Relaxed crystal structures

Ba10Bi4O3 (I4/mmm), relaxed in r2SCAN+rVV10:
{"group": "I4/mmm", "cell": {"a": 5.371, "c": 39.875}, "sites": [["Ba", "4c", 0, 0.5, 0], ["Ba", "4e", 0, 0, 0.0681], ["Ba", "4e", 0, 0, 0.2129], ["Ba", "8g", 0, 0.5, 0.137], ["Bi", "4e", 0, 0, 0.3016], ["Bi", "4e", 0, 0, 0.4321], ["O", "2a", 0, 0, 0], ["O", "4e", 0, 0, 0.1371]]}

Ba4Bi2I (I-42d), relaxed in r2SCAN+rVV10:
{"group": "I-42d", "cell": {"a": 10.502, "c": 10.735}, "sites": [["Ba", "16e", 0.0786, 0.1775, 0.3121], ["Bi", "8d", 0.3684, 0.25, 0.125], ["I", "4a", 0, 0, 0]]}

BaCuBi (P63/mmc), relaxed in PBEsol:
{"group": "P6_3/mmc", "cell": {"a": 4.661, "c": 9.452}, "sites": [["Ba", "2a", 0, 0, 0], ["Cu", "2c", "1/3", "2/3", 0.25], ["Bi", "2d", "1/3", "2/3", 0.75]]}

BaAuBi (P-6m2), relaxed in r2SCAN+rVV10:
{"group": "P-6m2", "cell": {"a": 4.87, "c": 4.758}, "sites": [["Ba", "1a", 0, 0, 0], ["Au", "1d", "1/3", "2/3", 0.5], ["Bi", "1f", "2/3", "1/3", 0.5]]}

BaCaBi (P4/nmm), relaxed in r2SCAN+rVV10:
{"group": "P4/nmm", "origin": 2, "cell": {"a": 5.005, "c": 9.263}, "sites": [["Ca", "2a", 0.75, 0.25, 0], ["Ba", "2c", 0.25, 0.25, 0.6472], ["Bi", "2c", 0.25, 0.25, 0.2437]]}
